Relaxed structures from a DFT study of the Σ51 (551)[1-10] symmetric tilt grain boundary in diamond-cubic Ge

They can include metastable forms and reference structures, such as a clean host or a free molecule. Learned potentials proposed many of the starting structures, and made any amorphous part.

One form of the boundary (Ge80), relaxed in r2SCAN:
80
Lattice="4.014 0 0 2.007 14.3329 0 0 0 31.8707" pbc="T T T"
Ge 2.007 8.209 0.279
Ge 4.014 6.799 0.364
Ge 2.007 2.446 0.966
Ge 4.014 1.055 1.351
Ge 4.014 11.266 2.039
Ge 2.007 9.866 2.132
Ge 4.014 5.682 2.51
Ge 2.007 4.28 2.557
Ge 2.007 14.205 3.608
Ge 4.014 12.825 4.002
Ge 4.014 7.345 4.335
Ge 2.007 8.749 4.314
Ge 2.007 3.07 4.613
Ge 4.014 1.77 5.113
Ge 2.007 4.701 6.355
Ge 4.014 6.035 6.355
Ge 2.007 10.218 6.355
Ge 4.014 11.677 6.355
Ge 4.014 1.77 7.596
Ge 2.007 3.07 8.097
Ge 4.014 7.345 8.374
Ge 2.007 8.749 8.395
Ge 4.014 12.825 8.708
Ge 2.007 14.205 9.102
Ge 2.007 4.28 10.152
Ge 4.014 5.682 10.199
Ge 2.007 9.866 10.577
Ge 4.014 11.266 10.67
Ge 4.014 1.055 11.358
Ge 2.007 2.446 11.744
Ge 4.014 6.799 12.346
Ge 2.007 8.209 12.431
Ge 4.014 12.393 12.89
Ge 2.007 13.772 13.205
Ge 2.007 3.583 13.926
Ge 4.014 5.001 14.047
Ge 2.007 9.332 14.598
Ge 4.014 10.75 14.719
Ge 4.014 0.561 15.44
Ge 2.007 1.94 15.754
Ge 4.014 6.124 16.214
Ge 2.007 7.534 16.299
Ge 4.014 11.887 16.901
Ge 2.007 13.278 17.287
Ge 2.007 3.067 17.974
Ge 4.014 4.467 18.068
Ge 2.007 8.651 18.445
Ge 4.014 10.053 18.493
Ge 4.014 0.128 19.543
Ge 2.007 1.508 19.937
Ge 4.014 5.584 20.25
Ge 2.007 6.988 20.271
Ge 4.014 11.263 20.548
Ge 2.007 12.563 21.049
Ge 2.007 2.655 22.29
Ge 4.014 4.115 22.29
Ge 2.007 8.297 22.29
Ge 4.014 9.631 22.29
Ge 2.007 12.563 23.531
Ge 4.014 11.263 24.032
Ge 4.014 5.584 24.33
Ge 2.007 6.988 24.31
Ge 2.007 1.508 24.643
Ge 4.014 0.128 25.037
Ge 2.007 8.651 26.135
Ge 4.014 10.053 26.087
Ge 4.014 4.467 26.512
Ge 2.007 3.067 26.606
Ge 2.007 13.278 27.293
Ge 4.014 11.887 27.679
Ge 2.007 7.534 28.281
Ge 4.014 6.124 28.366
Ge 2.007 1.94 28.826
Ge 4.014 0.561 29.14
Ge 4.014 10.75 29.862
Ge 2.007 9.332 29.983
Ge 4.014 5.001 30.533
Ge 2.007 3.583 30.654
Ge 2.007 13.772 31.375
Ge 4.014 12.393 31.69

The cleaved cell (Ge80, net moment 0.6 μB), relaxed in r2SCAN with forces of up to 0.16 eV/Å left:
80
Lattice="4.014 0 0 2.007 14.3329 0 0 0 44.8707" pbc="T T F"
Ge 2.01 13.118 6.983
Ge 4.017 5.618 7.351
Ge 2.01 10.115 7.621
Ge 2.01 4.353 7.942
Ge 4.017 11.724 8.113
Ge 4.017 0.714 8.729
Ge 2.01 2.148 8.934
Ge 4.017 6.91 9.49
Ge 2.01 8.418 9.601
Ge 4.017 12.379 10.476
Ge 2.01 13.759 10.787
Ge 2.01 3.601 11.06
Ge 4.017 5.085 11.243
Ge 2.01 9.258 11.93
Ge 4.017 10.677 12.179
Ge 4.017 0.638 12.892
Ge 2.01 2.052 13.066
Ge 4.017 6.072 13.506
Ge 2.01 7.493 13.638
Ge 4.017 11.89 14.31
Ge 2.01 13.307 14.697
Ge 2.01 3.1 15.332
Ge 4.017 4.491 15.432
Ge 2.01 8.638 15.784
Ge 4.017 10.048 15.892
Ge 4.017 0.131 16.941
Ge 2.01 1.518 17.299
Ge 4.017 5.601 17.624
Ge 2.01 6.997 17.636
Ge 4.017 11.254 17.944
Ge 2.01 12.561 18.441
Ge 2.01 2.667 19.663
Ge 4.017 4.12 19.669
Ge 2.01 8.3 19.667
Ge 4.017 9.625 19.683
Ge 2.01 12.567 20.916
Ge 4.017 11.267 21.412
Ge 4.017 5.588 21.721
Ge 2.01 6.982 21.688
Ge 2.01 1.515 22.035
Ge 4.017 0.136 22.422
Ge 2.01 8.652 23.508
Ge 4.017 10.047 23.454
Ge 4.017 4.473 23.917
Ge 2.01 3.077 24.01
Ge 2.01 13.276 24.665
Ge 4.017 11.882 25.042
Ge 2.01 7.535 25.657
Ge 4.017 6.142 25.774
Ge 2.01 1.95 26.24
Ge 4.017 0.563 26.506
Ge 4.017 10.731 27.215
Ge 2.01 9.311 27.369
Ge 4.017 5.02 27.949
Ge 2.01 3.622 28.07
Ge 2.01 13.775 28.719
Ge 4.017 12.375 29.023
Ge 2.01 8.169 29.542
Ge 4.017 6.765 29.713
Ge 2.01 2.537 30.271
Ge 4.017 1.126 30.5
Ge 4.017 11.202 31.198
Ge 2.01 9.775 31.404
Ge 4.017 5.705 31.934
Ge 2.01 4.277 32.024
Ge 2.01 14.274 32.647
Ge 4.017 12.889 32.967
Ge 2.01 8.77 33.676
Ge 4.017 7.28 33.897
Ge 2.01 3.043 34.103
Ge 4.017 1.659 34.351
Ge 4.017 12.057 35.298
Ge 2.01 10.561 35.44
Ge 4.017 5.771 36.003
Ge 2.01 4.332 36.164
Ge 4.017 1.008 36.721
Ge 4.017 7.98 36.974
Ge 4.017 13.752 37.26
Ge 2.01 9.244 37.56
Ge 2.01 2.38 37.888
